Relaxed structures from a DFT study of Sc on Al's site at the inversion domain boundary of the type IDB* on (10-10) in AlN (P63mc)

They can include metastable forms and reference structures, such as a clean host or a free molecule. Learned potentials proposed many of the starting structures, and made any amorphous part.

A guest at one site (Al167N168Sc), relaxed in r2SCAN:
336
Lattice="9.3213 0 0 0 9.9579 0 0 0 37.7299" pbc="T T T"
N 0 3.047 0.848
N 3.106 3.047 0.848
N 6.214 3.047 0.833
Al 6.214 4.947 0.845
Al -0.001 4.947 0.851
Al 3.108 4.947 0.851
N 0 8.026 0.854
N 3.106 8.026 0.854
N 6.214 8.026 0.851
Al 0 9.925 0.855
Al 3.106 9.925 0.855
Al 6.214 9.924 0.852
N 4.661 0.555 1.749
N 7.767 0.555 1.749
Al 1.553 2.459 1.746
Al 4.667 2.455 1.73
Al 7.761 2.455 1.73
N 1.553 5.536 1.747
N 4.663 5.539 1.743
N 7.765 5.539 1.743
Al 1.553 7.436 1.75
Al 4.662 7.438 1.748
Al 7.766 7.438 1.748
N 1.553 0.559 1.753
N 1.553 3.045 3.546
N 4.676 3.048 3.51
N 7.752 3.048 3.51
Al 1.553 4.95 3.542
Al 4.665 4.947 3.534
Al 7.763 4.947 3.534
N 1.553 8.033 3.543
N 4.665 8.029 3.544
N 7.763 8.029 3.544
Al 1.553 9.932 3.549
Al 4.663 9.928 3.548
Al 7.764 9.928 3.548
N 6.214 0.561 4.447
Al 3.135 2.453 4.405
Al 6.214 2.461 4.431
Al 9.293 2.453 4.405
N 6.214 5.532 4.444
N 3.11 5.552 4.422
N 9.318 5.552 4.422
Al 3.108 7.443 4.43
Al 6.214 7.431 4.44
Al 9.32 7.443 4.43
N 3.108 0.552 4.451
N 9.32 0.552 4.451
N 3.253 3.101 6.147
N 9.175 3.101 6.147
N 6.214 3.05 6.235
Al 6.214 4.939 6.248
Al 3.155 4.968 6.212
Al 9.273 4.968 6.212
N 0.002 8.01 6.24
N 3.104 8.01 6.24
N 6.214 8.034 6.236
Al 6.214 9.92 6.246
Al 0.005 9.912 6.259
Al 3.102 9.912 6.259
N 4.661 0.534 7.122
N 7.767 0.534 7.122
Al 4.69 2.455 7.106
Al 7.738 2.455 7.106
Sc 1.553 2.622 7.14
N 1.553 5.435 7.117
N 4.674 5.542 7.121
N 7.754 5.542 7.121
Al 1.553 7.42 7.113
Al 4.667 7.452 7.117
Al 7.761 7.452 7.117
N 1.553 0.498 7.156
Al 1.553 0.623 9.037
Al 4.657 0.631 9.005
Al 7.771 0.63 9.005
N 4.656 2.554 8.998
N 7.772 2.554 8.998
Al 1.553 5.594 9.015
Al 4.663 5.619 9.002
Al 7.765 5.619 9.002
N 1.553 7.509 8.992
N 4.662 7.539 9
N 7.766 7.539 9
N 1.553 2.526 9.174
N 3.113 0.037 9.887
N 9.315 0.037 9.888
N 6.214 0.053 9.877
Al 3.128 3.134 9.923
Al 6.214 3.136 9.866
Al 9.3 3.134 9.923
N 3.115 5.026 9.882
N 6.214 5.027 9.874
N 9.313 5.026 9.882
Al -0.001 8.108 9.866
Al 3.107 8.108 9.866
Al 6.214 8.121 9.868
Al 3.111 0.644 11.683
Al 6.214 0.648 11.676
Al 9.317 0.644 11.683
N 3.124 2.541 11.71
N 6.214 2.547 11.671
N 9.304 2.541 11.71
Al 3.109 5.626 11.68
Al 6.214 5.627 11.672
Al 9.319 5.626 11.68
N 0 7.522 11.669
N 3.106 7.522 11.669
N 6.214 7.524 11.666
N 1.553 0.054 12.569
N 4.664 0.052 12.571
N 7.764 0.052 12.571
Al 1.553 3.128 12.577
Al 4.671 3.135 12.585
Al 7.757 3.135 12.585
N 1.553 5.031 12.567
N 4.664 5.036 12.57
N 7.764 5.036 12.57
Al 1.553 8.111 12.565
Al 4.661 8.111 12.565
Al 7.766 8.111 12.565
Al 1.553 0.645 14.364
Al 4.662 0.644 14.365
Al 7.766 0.644 14.365
N 1.553 2.544 14.371
N 4.666 2.544 14.374
N 7.762 2.544 14.374
Al 1.553 5.623 14.362
Al 4.662 5.626 14.364
Al 7.766 5.626 14.364
N 1.553 7.523 14.36
N 4.661 7.524 14.36
N 7.767 7.524 14.36
N -0.001 0.055 15.258
N 3.107 0.055 15.258
N 6.214 0.054 15.261
Al 3.108 3.134 15.262
Al 6.214 3.136 15.269
Al 9.32 3.134 15.262
N -0.001 5.035 15.257
N 3.107 5.035 15.257
N 6.214 5.036 15.26
Al 0 8.114 15.256
Al 3.107 8.114 15.256
Al 6.214 8.114 15.257
N 0 7.525 17.049
N 3.107 7.525 17.049
Al 0 0.646 17.051
Al 3.107 0.646 17.051
Al 6.214 0.646 17.053
N -0.001 2.546 17.054
N 3.107 2.546 17.054
N 6.214 2.545 17.059
Al 0 5.625 17.05
Al 3.107 5.625 17.05
Al 6.214 5.626 17.053
N 6.214 7.525 17.051
N 1.553 0.057 17.946
N 4.66 0.057 17.947
N 7.768 0.057 17.947
Al 1.553 3.136 17.947
Al 4.66 3.136 17.95
Al 7.768 3.136 17.95
N 1.553 5.036 17.946
N 4.66 5.036 17.947
N 7.768 5.036 17.947
Al 1.553 8.115 17.945
Al 4.66 8.115 17.946
Al 7.768 8.115 17.946
Al 1.553 0.648 19.739
Al 4.66 0.648 19.739
Al 7.768 0.648 19.739
N 1.553 2.547 19.74
N 4.66 2.547 19.741
N 7.768 2.547 19.741
Al 1.553 5.627 19.738
Al 4.66 5.627 19.739
Al 7.768 5.627 19.739
N 1.553 7.526 19.738
N 4.66 7.526 19.739
N 7.768 7.526 19.739
N 0 0.058 20.634
N 3.107 0.058 20.634
N 6.214 0.058 20.634
Al 0 3.138 20.634
Al 3.106 3.138 20.634
Al 6.214 3.138 20.634
N 0 5.037 20.634
N 3.107 5.037 20.634
N 6.214 5.037 20.634
Al 0 8.117 20.633
Al 3.107 8.117 20.633
Al 6.214 8.117 20.633
Al 0 0.648 22.428
Al 3.107 0.648 22.428
Al 6.214 0.648 22.428
N 0 2.549 22.427
N 3.107 2.549 22.427
N 6.214 2.549 22.427
Al 0 5.627 22.428
Al 3.107 5.627 22.428
Al 6.214 5.627 22.428
N 0 7.528 22.426
N 3.107 7.528 22.426
N 6.214 7.528 22.426
N 1.553 0.06 23.321
N 4.66 0.06 23.321
N 7.768 0.06 23.321
Al 1.553 3.142 23.317
Al 4.66 3.142 23.316
Al 7.768 3.142 23.316
N 1.553 5.039 23.321
N 4.66 5.039 23.321
N 7.768 5.039 23.321
Al 1.553 8.121 23.316
Al 4.66 8.121 23.316
Al 7.768 8.121 23.316
Al 1.553 0.653 25.12
Al 4.66 0.653 25.12
Al 7.767 0.653 25.12
N 1.553 2.543 25.111
N 4.66 2.543 25.111
N 7.767 2.543 25.111
Al 1.553 5.632 25.12
Al 4.66 5.632 25.12
Al 7.767 5.632 25.12
N 1.553 7.522 25.111
N 4.66 7.522 25.111
N 7.767 7.522 25.111
N 0 0.07 25.983
N 3.107 0.07 25.983
N 6.214 0.07 25.983
Al 0 3.129 25.978
Al 3.107 3.129 25.978
Al 6.214 3.129 25.978
N 0 5.049 25.982
N 3.107 5.049 25.982
N 6.214 5.049 25.982
Al 0 8.108 25.978
Al 3.107 8.108 25.978
Al 6.214 8.108 25.978
N 0 3.032 27.856
N 3.107 3.032 27.856
N 6.214 3.032 27.857
Al 0 4.952 27.861
Al 3.107 4.952 27.861
Al 6.214 4.952 27.862
N 0 8.011 27.857
N 3.107 8.011 27.857
N 6.214 8.011 27.857
Al 0 9.931 27.862
Al 3.107 9.931 27.862
Al 6.214 9.931 27.862
N 1.553 0.559 28.728
N 4.66 0.559 28.728
N 7.767 0.559 28.728
Al 1.553 2.449 28.718
Al 4.66 2.449 28.719
Al 7.767 2.449 28.719
N 1.553 5.538 28.728
N 4.66 5.538 28.728
N 7.767 5.538 28.728
Al 1.553 7.428 28.719
Al 4.66 7.428 28.719
Al 7.767 7.428 28.719
N 1.553 3.042 30.517
N 4.66 3.042 30.518
N 7.768 3.042 30.518
Al 1.553 4.939 30.523
Al 4.66 4.939 30.523
Al 7.768 4.939 30.523
N 1.553 8.021 30.518
N 4.66 8.021 30.518
N 7.767 8.021 30.518
Al 1.553 9.918 30.523
Al 4.66 9.918 30.523
Al 7.768 9.918 30.523
N 0 0.553 31.413
N 3.107 0.553 31.413
N 6.214 0.553 31.413
Al 0 2.454 31.41
Al 3.107 2.454 31.41
Al 6.214 2.454 31.411
N 0 5.533 31.412
N 3.107 5.533 31.412
N 6.214 5.533 31.412
Al 0 7.433 31.412
Al 3.107 7.433 31.412
Al 6.214 7.433 31.412
N 0 3.044 33.204
N 3.106 3.044 33.204
N 6.214 3.044 33.204
Al 0 4.943 33.205
Al 3.107 4.943 33.205
Al 6.214 4.943 33.206
N 0 8.023 33.206
N 3.107 8.023 33.206
N 6.214 8.023 33.206
Al 0 9.922 33.206
Al 3.107 9.922 33.206
Al 6.214 9.922 33.207
N 1.553 0.555 34.101
N 4.66 0.555 34.1
N 7.768 0.555 34.1
Al 1.553 2.455 34.099
Al 4.659 2.454 34.098
Al 7.768 2.454 34.098
N 1.553 5.534 34.1
N 4.66 5.534 34.099
N 7.768 5.534 34.099
Al 1.553 7.434 34.101
Al 4.66 7.434 34.101
Al 7.768 7.434 34.101
N 1.553 3.046 35.891
N 4.659 3.045 35.889
N 7.769 3.045 35.889
Al 1.553 4.945 35.893
Al 4.66 4.945 35.891
Al 7.768 4.945 35.891
N 1.553 8.024 35.895
N 4.66 8.024 35.894
N 7.768 8.024 35.894
Al 1.553 9.924 35.894
Al 4.66 9.923 35.894
Al 7.768 9.923 35.894
N 0 0.556 36.79
N 3.107 0.556 36.79
N 6.214 0.555 36.787
Al 0.001 2.456 36.786
Al 3.106 2.456 36.786
Al 6.214 2.455 36.778
N 0 5.536 36.788
N 3.107 5.536 36.788
N 6.214 5.536 36.784
Al 0 7.435 36.79
Al 3.107 7.435 36.79
Al 6.214 7.435 36.788

A guest at one site (Al167N168Sc), relaxed in r2SCAN:
336
Lattice="9.3213 0 0 0 9.9579 0 0 0 37.7299" pbc="T T T"
N 3.11 3.038 0.849
N 6.211 3.038 0.849
Al 0 9.917 0.844
Al 3.115 9.913 0.838
Al 6.205 9.913 0.838
N 0 3.034 0.854
Al 0 4.935 0.855
Al 3.108 4.936 0.853
Al 6.212 4.936 0.853
N 0 8.016 0.852
N 3.11 8.013 0.851
N 6.211 8.013 0.851
N 1.567 0.545 1.718
N 4.66 0.545 1.748
N 7.753 0.545 1.718
Al 1.558 2.444 1.743
Al 4.66 2.446 1.749
Al 7.762 2.444 1.743
N 1.554 5.526 1.749
N 7.766 5.526 1.749
Al 1.554 7.424 1.745
Al 7.766 7.424 1.745
N 4.66 5.524 1.755
Al 4.66 7.423 1.751
N 1.568 3.043 3.536
N 4.66 3.032 3.546
N 7.753 3.043 3.536
Al 1.562 4.935 3.543
Al 7.759 4.935 3.543
N 1.552 8.009 3.542
N 4.66 8.016 3.546
N 7.768 8.009 3.542
Al 1.565 9.915 3.505
Al 4.66 9.916 3.545
Al 7.756 9.915 3.505
Al 4.66 4.935 3.55
N 0 0.593 4.288
N 3.103 0.539 4.447
N 6.218 0.539 4.447
Al 3.108 2.441 4.442
Al 6.213 2.441 4.442
Al 0 2.467 4.403
N 0 5.493 4.441
N 3.108 5.527 4.449
N 6.212 5.527 4.449
Al 0 7.39 4.428
Al 3.107 7.423 4.439
Al 6.214 7.423 4.439
N 0 2.992 6.242
N 3.12 3.05 6.235
N 6.201 3.05 6.235
Al 3.117 4.932 6.25
Al 6.203 4.932 6.25
N 0 7.902 6.238
N 3.104 8.013 6.239
N 6.216 8.013 6.239
Sc 0 0.01 6.255
Al 0 4.914 6.253
Al 3.133 9.907 6.258
Al 6.188 9.907 6.258
N 4.66 0.532 7.126
Al 1.585 2.49 7.143
Al 4.66 2.451 7.115
Al 7.735 2.49 7.143
N 1.56 5.474 7.133
N 4.66 5.523 7.126
N 7.761 5.474 7.133
Al 1.563 7.393 7.115
Al 4.66 7.438 7.115
Al 7.758 7.393 7.115
N 1.683 0.589 7.2
N 7.637 0.589 7.2
Al 4.66 0.636 9.009
Al 1.578 0.673 9.048
Al 7.743 0.673 9.048
N 1.553 2.593 9.026
N 4.66 2.559 8.999
N 7.768 2.593 9.026
Al 1.556 5.606 9.016
Al 4.66 5.627 9.008
Al 7.764 5.606 9.016
N 1.556 7.529 8.994
N 4.66 7.548 8.996
N 7.764 7.529 8.994
N 0 0.064 9.873
N 3.117 0.057 9.903
N 6.204 0.057 9.903
Al 0 3.161 9.887
Al 3.116 3.153 9.879
Al 6.204 3.153 9.879
N 0 5.045 9.889
N 3.115 5.04 9.885
N 6.206 5.04 9.885
Al 0 8.124 9.854
Al 3.105 8.125 9.866
Al 6.215 8.125 9.866
Al 0 0.657 11.679
Al 3.113 0.658 11.69
Al 6.208 0.658 11.69
N 0 2.554 11.679
N 3.11 2.557 11.678
N 6.21 2.557 11.678
Al 0 5.645 11.679
Al 3.108 5.64 11.679
Al 6.212 5.64 11.679
N 0 7.541 11.664
N 3.107 7.535 11.669
N 6.214 7.535 11.669
N 1.553 0.067 12.57
N 4.66 0.065 12.582
N 7.767 0.067 12.57
Al 1.554 3.145 12.569
Al 4.66 3.146 12.574
Al 7.766 3.145 12.569
N 1.553 5.047 12.568
N 4.66 5.046 12.572
N 7.767 5.047 12.568
Al 1.553 8.125 12.563
Al 4.66 8.123 12.566
Al 7.767 8.125 12.563
Al 1.553 0.657 14.364
Al 4.66 0.656 14.37
Al 7.768 0.657 14.364
N 1.554 2.556 14.363
N 4.66 2.556 14.367
N 7.767 2.556 14.363
Al 1.553 5.636 14.362
Al 4.66 5.636 14.364
Al 7.767 5.636 14.362
N 1.553 7.535 14.358
N 4.66 7.534 14.361
N 7.768 7.535 14.358
N 0 0.066 15.258
N 3.105 0.066 15.26
N 6.215 0.066 15.26
Al 0 3.146 15.257
Al 3.106 3.146 15.259
Al 6.214 3.146 15.259
N 0 5.045 15.256
N 3.106 5.045 15.257
N 6.214 5.045 15.257
Al 0 8.124 15.255
Al 3.106 8.124 15.256
Al 6.214 8.124 15.256
Al 0 5.634 17.049
N 0 7.534 17.048
N 3.106 7.534 17.049
N 6.214 7.534 17.049
Al 0 0.655 17.05
Al 3.106 0.655 17.052
Al 6.214 0.655 17.052
N 0 2.555 17.05
N 3.106 2.555 17.051
N 6.214 2.555 17.051
Al 3.106 5.634 17.05
Al 6.214 5.634 17.05
N 1.553 0.065 17.946
N 4.66 0.065 17.945
N 7.768 0.065 17.946
Al 1.553 3.145 17.946
Al 4.66 3.145 17.946
Al 7.768 3.145 17.946
N 1.553 5.044 17.945
N 4.66 5.044 17.945
N 7.768 5.044 17.945
Al 1.553 8.123 17.944
Al 4.66 8.123 17.944
Al 7.768 8.123 17.944
Al 1.553 0.654 19.738
Al 4.66 0.654 19.738
Al 7.768 0.654 19.738
N 1.553 2.554 19.738
N 4.66 2.554 19.738
N 7.768 2.554 19.738
Al 1.553 5.633 19.738
Al 4.66 5.633 19.738
Al 7.767 5.633 19.738
N 1.553 7.533 19.737
N 4.66 7.533 19.737
N 7.767 7.533 19.737
N 0 0.064 20.633
N 3.107 0.064 20.632
N 6.214 0.064 20.632
Al 0 3.144 20.632
Al 3.107 3.144 20.632
Al 6.214 3.144 20.632
N 0 5.043 20.632
N 3.107 5.043 20.632
N 6.214 5.043 20.632
Al 0 8.123 20.632
Al 3.107 8.123 20.632
Al 6.214 8.123 20.632
Al 0 0.652 22.427
Al 3.107 0.652 22.427
Al 6.214 0.652 22.427
N 0 2.553 22.425
N 3.107 2.553 22.425
N 6.214 2.553 22.425
Al 0 5.631 22.427
Al 3.107 5.631 22.427
Al 6.214 5.631 22.427
N 0 7.532 22.425
N 3.107 7.532 22.425
N 6.214 7.532 22.425
N 1.553 0.063 23.32
N 4.66 0.063 23.32
N 7.767 0.063 23.32
Al 1.553 3.145 23.315
Al 4.66 3.145 23.315
Al 7.767 3.145 23.315
N 1.553 5.042 23.32
N 4.66 5.042 23.32
N 7.767 5.042 23.32
Al 1.553 8.124 23.315
Al 4.66 8.124 23.315
Al 7.767 8.124 23.315
Al 1.553 0.655 25.119
Al 4.66 0.655 25.119
Al 7.767 0.655 25.119
N 1.553 2.544 25.109
N 4.66 2.544 25.109
N 7.767 2.544 25.109
Al 1.553 5.634 25.119
Al 4.66 5.634 25.119
Al 7.767 5.634 25.119
N 1.553 7.523 25.109
N 4.66 7.523 25.109
N 7.767 7.523 25.109
N 0 0.071 25.981
N 3.107 0.071 25.981
N 6.214 0.071 25.981
Al 0 3.13 25.976
Al 3.107 3.13 25.976
Al 6.214 3.13 25.976
N 0 5.05 25.982
N 3.107 5.05 25.982
N 6.214 5.05 25.982
Al 0 8.109 25.976
Al 3.107 8.109 25.976
Al 6.214 8.109 25.976
N 0 3.031 27.855
N 3.107 3.031 27.855
N 6.214 3.031 27.855
Al 0 4.951 27.861
Al 3.107 4.951 27.861
Al 6.214 4.951 27.861
N 0 8.009 27.855
N 3.107 8.009 27.855
N 6.214 8.009 27.855
Al 0 9.93 27.86
Al 3.107 9.93 27.86
Al 6.214 9.93 27.86
N 1.553 0.557 28.727
N 4.66 0.557 28.727
N 7.768 0.557 28.727
Al 1.553 2.447 28.718
Al 4.66 2.447 28.718
Al 7.768 2.447 28.718
N 1.553 5.536 28.728
N 4.66 5.536 28.728
N 7.767 5.536 28.728
Al 1.553 7.426 28.717
Al 4.66 7.426 28.717
Al 7.767 7.426 28.717
N 1.553 3.039 30.517
N 4.66 3.039 30.517
N 7.768 3.039 30.517
Al 1.553 4.936 30.523
Al 4.66 4.936 30.523
Al 7.768 4.936 30.523
N 1.553 8.018 30.517
N 4.66 8.018 30.517
N 7.768 8.018 30.517
Al 1.553 9.914 30.521
Al 4.66 9.915 30.521
Al 7.768 9.914 30.521
N 0 0.549 31.411
N 3.106 0.549 31.41
N 6.214 0.549 31.41
Al 0 2.45 31.411
Al 3.107 2.45 31.41
Al 6.214 2.45 31.41
N 0 5.528 31.413
N 3.107 5.528 31.412
N 6.214 5.528 31.412
Al 0 7.429 31.411
Al 3.107 7.429 31.41
Al 6.214 7.429 31.41
N 0 3.038 33.205
N 3.106 3.038 33.204
N 6.214 3.038 33.204
Al 0 4.937 33.206
Al 3.106 4.937 33.206
Al 6.214 4.937 33.206
N 0 8.017 33.205
N 3.106 8.016 33.204
N 6.214 8.016 33.204
Al 0 9.916 33.204
Al 3.106 9.916 33.203
Al 6.214 9.916 33.203
N 1.553 0.548 34.097
N 4.66 0.548 34.094
N 7.767 0.548 34.097
Al 1.553 2.448 34.1
Al 4.66 2.448 34.098
Al 7.767 2.448 34.1
N 1.553 5.527 34.101
N 4.66 5.527 34.1
N 7.767 5.527 34.101
Al 1.553 7.427 34.1
Al 4.66 7.426 34.098
Al 7.767 7.427 34.1
N 1.553 3.037 35.893
N 4.66 3.038 35.89
N 7.767 3.037 35.893
Al 1.553 4.936 35.894
Al 4.66 4.936 35.892
Al 7.767 4.936 35.894
N 1.554 8.015 35.893
N 4.66 8.015 35.891
N 7.767 8.015 35.893
Al 1.554 9.915 35.89
Al 4.66 9.914 35.883
Al 7.767 9.915 35.89
N 0 0.547 36.782
N 3.111 0.547 36.779
N 6.21 0.547 36.779
Al 0 2.447 36.788
Al 3.108 2.447 36.786
Al 6.212 2.447 36.786
N 0 5.525 36.791
N 3.107 5.526 36.789
N 6.213 5.526 36.789
Al 0 7.425 36.789
Al 3.108 7.424 36.787
Al 6.213 7.424 36.787

A guest at one site (Al167N168Sc), relaxed in r2SCAN:
336
Lattice="9.3213 0 0 0 9.9579 0 0 0 37.7299" pbc="T T T"
N 3.121 3.043 0.824
N 6.199 3.043 0.824
Al 3.11 4.941 0.847
Al 6.21 4.941 0.847
N -0.001 3.038 0.854
Al -0.001 4.942 0.853
N -0.001 8.026 0.855
N 3.11 8.023 0.853
N 6.21 8.023 0.853
Al -0.001 9.924 0.857
Al 3.11 9.922 0.853
Al 6.21 9.922 0.853
Al 1.579 2.453 1.721
Al 4.66 2.458 1.745
Al 7.741 2.453 1.721
N 1.555 5.541 1.737
N 7.765 5.541 1.737
Al 1.555 7.432 1.744
Al 7.765 7.432 1.744
N 1.556 0.549 1.756
N 7.764 0.549 1.756
N 4.66 0.556 1.755
N 4.66 5.529 1.756
Al 4.66 7.431 1.755
N 4.66 3.042 3.546
N 1.679 3.091 3.471
N 7.641 3.091 3.471
Al 1.585 4.969 3.533
Al 7.735 4.969 3.533
N 1.558 7.991 3.548
N 4.66 8.026 3.549
N 7.761 7.991 3.548
Al 1.56 9.892 3.55
Al 7.759 9.892 3.55
Al 4.66 4.941 3.554
Al 4.66 9.923 3.552
Al 3.132 2.448 4.439
Al 6.188 2.448 4.439
N 9.32 0.443 4.456
N 3.104 0.548 4.453
N 6.215 0.548 4.453
Sc -0.001 2.515 4.461
N -0.001 5.48 4.457
N 3.118 5.542 4.46
N 6.201 5.542 4.46
Al -0.001 7.415 4.45
Al 3.115 7.431 4.452
Al 6.205 7.431 4.452
N 3.101 3.046 6.247
N 6.218 3.046 6.247
N 3.109 8.034 6.248
N 6.21 8.034 6.248
Al 3.107 4.941 6.257
Al 6.212 4.941 6.257
Al -0.001 4.967 6.304
N -0.001 8 6.257
Al 3.106 9.923 6.26
Al 6.213 9.923 6.259
Al 9.32 9.89 6.273
N -0.001 3.103 6.426
N 1.552 0.54 7.133
N 4.66 0.548 7.125
N 7.768 0.54 7.133
Al 4.66 2.467 7.122
N 1.569 5.538 7.133
N 4.66 5.519 7.126
N 7.75 5.537 7.133
Al 1.562 7.446 7.127
Al 4.66 7.442 7.12
Al 7.757 7.446 7.127
Al 1.567 2.467 7.169
Al 7.752 2.467 7.169
Al 1.555 0.629 9.02
Al 4.66 0.64 9.008
Al 7.764 0.628 9.02
N 1.565 2.545 9.039
N 7.754 2.545 9.038
N 4.66 2.562 9.005
Al 1.557 5.623 9.013
Al 4.66 5.616 9.007
Al 7.763 5.623 9.013
N 1.554 7.544 9.009
N 4.66 7.536 9.001
N 7.765 7.544 9.008
N 3.112 0.05 9.882
N 6.208 0.05 9.882
N 9.32 0.049 9.884
Al 3.112 3.142 9.883
Al 6.207 3.142 9.883
Al 9.32 3.139 9.873
N 3.108 5.032 9.881
N 6.211 5.032 9.881
N 9.32 5.031 9.874
Al 3.11 8.12 9.872
Al 6.209 8.12 9.872
Al 9.32 8.12 9.873
Al -0.001 0.654 11.678
Al 3.108 0.652 11.678
Al 6.211 0.652 11.678
N 3.11 2.549 11.68
N 6.209 2.549 11.68
N 9.32 2.55 11.675
Al 3.107 5.631 11.677
Al 6.212 5.631 11.677
Al 9.32 5.629 11.674
N 3.107 7.528 11.671
N 6.212 7.528 11.671
N 9.32 7.526 11.671
N 1.553 0.059 12.566
N 4.66 0.058 12.569
N 7.766 0.059 12.566
Al 1.553 3.137 12.567
Al 4.66 3.138 12.574
Al 7.766 3.137 12.567
N 1.553 5.038 12.565
N 4.66 5.039 12.569
N 7.767 5.038 12.565
Al 1.553 8.116 12.564
Al 4.66 8.116 12.567
Al 7.767 8.116 12.564
Al 1.553 0.65 14.36
Al 4.66 0.65 14.362
Al 7.767 0.65 14.36
N 1.553 2.549 14.361
N 4.66 2.549 14.365
N 7.767 2.549 14.361
Al 1.552 5.629 14.359
Al 4.66 5.629 14.362
Al 7.767 5.629 14.359
N 1.553 7.528 14.359
N 4.66 7.528 14.361
N 7.767 7.528 14.359
N 3.106 0.06 15.255
N 6.214 0.06 15.255
N 9.32 0.06 15.254
Al 3.106 3.139 15.257
Al 6.214 3.139 15.257
Al 9.32 3.139 15.255
N 3.106 5.039 15.255
N 6.214 5.039 15.255
N 9.32 5.039 15.254
Al 3.106 8.118 15.255
Al 6.214 8.118 15.255
Al 9.32 8.118 15.254
Al -0.001 0.65 17.047
Al 3.106 0.65 17.048
Al 6.214 0.65 17.048
N -0.001 2.55 17.048
N 3.106 2.55 17.049
N 6.214 2.549 17.049
Al -0.001 5.629 17.047
Al 3.106 5.629 17.047
Al 6.214 5.629 17.047
N 3.106 7.529 17.047
N 6.213 7.529 17.047
N 9.32 7.529 17.047
N 1.552 0.06 17.943
N 4.66 0.06 17.942
N 7.767 0.06 17.943
Al 1.552 3.14 17.943
Al 4.66 3.14 17.943
Al 7.767 3.14 17.943
N 1.552 5.039 17.942
N 4.66 5.039 17.942
N 7.767 5.039 17.942
Al 1.552 8.119 17.942
Al 4.66 8.119 17.942
Al 7.767 8.119 17.942
Al 1.553 0.65 19.735
Al 4.66 0.65 19.735
Al 7.767 0.65 19.735
N 1.552 2.55 19.736
N 4.66 2.55 19.736
N 7.767 2.55 19.736
Al 1.553 5.629 19.735
Al 4.66 5.629 19.735
Al 7.767 5.629 19.735
N 1.553 7.529 19.735
N 4.66 7.529 19.735
N 7.767 7.529 19.735
N -0.001 0.061 20.63
N 3.106 0.061 20.63
N 6.213 0.061 20.63
Al -0.001 3.14 20.63
Al 3.106 3.14 20.63
Al 6.213 3.14 20.63
N -0.001 5.04 20.63
N 3.106 5.04 20.63
N 6.213 5.04 20.63
Al -0.001 8.119 20.629
Al 3.106 8.119 20.629
Al 6.213 8.119 20.629
Al -0.001 0.65 22.424
Al 3.106 0.65 22.424
Al 6.213 0.65 22.424
N -0.001 2.55 22.423
N 3.106 2.55 22.423
N 6.213 2.55 22.423
Al -0.001 5.629 22.424
Al 3.106 5.629 22.424
Al 6.213 5.629 22.424
N -0.001 7.529 22.423
N 3.106 7.529 22.423
N 6.213 7.529 22.423
N 1.553 0.061 23.318
N 4.66 0.061 23.318
N 7.767 0.061 23.318
Al 1.553 3.143 23.312
Al 4.66 3.143 23.312
Al 7.767 3.143 23.312
N 1.553 5.04 23.317
N 4.66 5.04 23.317
N 7.767 5.04 23.317
Al 1.553 8.122 23.312
Al 4.66 8.122 23.312
Al 7.767 8.122 23.312
Al 1.553 0.654 25.117
Al 4.66 0.654 25.117
Al 7.767 0.654 25.117
N 1.553 2.544 25.107
N 4.66 2.544 25.107
N 7.767 2.544 25.107
Al 1.553 5.633 25.117
Al 4.66 5.633 25.117
Al 7.767 5.633 25.117
N 1.553 7.523 25.107
N 4.66 7.523 25.107
N 7.767 7.523 25.107
N -0.001 0.071 25.979
N 3.106 0.071 25.979
N 6.213 0.071 25.979
Al -0.001 3.13 25.974
Al 3.106 3.13 25.974
Al 6.213 3.13 25.974
N -0.001 5.05 25.979
N 3.106 5.05 25.979
N 6.213 5.05 25.979
Al -0.001 8.109 25.974
Al 3.106 8.109 25.974
Al 6.213 8.109 25.974
N -0.001 3.031 27.852
N 3.106 3.031 27.853
N 6.213 3.031 27.853
Al -0.001 4.952 27.858
Al 3.106 4.952 27.858
Al 6.213 4.952 27.858
N -0.001 8.01 27.853
N 3.106 8.01 27.854
N 6.213 8.01 27.854
Al -0.001 9.93 27.858
Al 3.106 9.931 27.859
Al 6.213 9.931 27.859
N 1.553 0.559 28.725
N 4.66 0.559 28.726
N 7.767 0.559 28.725
Al 1.552 2.448 28.715
Al 4.66 2.448 28.715
Al 7.767 2.448 28.715
N 1.553 5.538 28.725
N 4.66 5.538 28.725
N 7.767 5.538 28.725
Al 1.553 7.427 28.716
Al 4.66 7.427 28.716
Al 7.767 7.427 28.716
N 1.552 3.041 30.514
N 4.66 3.041 30.514
N 7.767 3.041 30.514
Al 1.552 4.938 30.52
Al 4.66 4.938 30.52
Al 7.767 4.938 30.52
N 1.552 8.02 30.516
N 4.66 8.02 30.516
N 7.767 8.02 30.516
Al 1.552 9.917 30.52
Al 4.66 9.917 30.521
Al 7.767 9.917 30.52
N -0.001 0.552 31.411
N 3.106 0.552 31.41
N 6.214 0.552 31.41
Al -0.001 2.453 31.408
Al 3.105 2.453 31.406
Al 6.214 2.453 31.406
N -0.001 5.531 31.41
N 3.106 5.531 31.409
N 6.214 5.531 31.409
Al -0.001 7.432 31.41
Al 3.106 7.432 31.409
Al 6.214 7.432 31.409
N -0.001 3.042 33.201
N 3.105 3.042 33.199
N 6.215 3.042 33.199
Al -0.001 4.941 33.204
Al 3.106 4.941 33.203
Al 6.214 4.941 33.203
N -0.001 8.02 33.205
N 3.106 8.021 33.204
N 6.214 8.021 33.204
Al -0.001 9.92 33.205
Al 3.106 9.919 33.204
Al 6.214 9.919 33.204
N 1.552 0.552 34.1
N 4.66 0.552 34.097
N 7.767 0.552 34.1
Al 1.552 2.452 34.096
Al 4.66 2.451 34.089
Al 7.768 2.452 34.096
N 1.553 5.531 34.099
N 4.66 5.532 34.095
N 7.767 5.531 34.099
Al 1.553 7.431 34.1
Al 4.66 7.431 34.098
Al 7.767 7.431 34.1
N 1.552 3.042 35.888
N 4.66 3.043 35.875
N 7.768 3.042 35.888
Al 1.553 4.942 35.892
Al 4.66 4.942 35.887
Al 7.766 4.942 35.892
N 1.552 8.021 35.894
N 4.66 8.021 35.891
N 7.767 8.021 35.894
Al 1.552 9.92 35.894
Al 4.66 9.919 35.89
Al 7.767 9.92 35.894
N -0.001 0.554 36.791
N 3.107 0.551 36.787
N 6.212 0.551 36.787
Al -0.001 2.453 36.786
Al 3.112 2.451 36.772
Al 6.208 2.451 36.772
N -0.001 5.531 36.789
N 3.108 5.534 36.785
N 6.211 5.534 36.785
Al -0.001 7.431 36.791
Al 3.108 7.433 36.789
Al 6.212 7.433 36.789
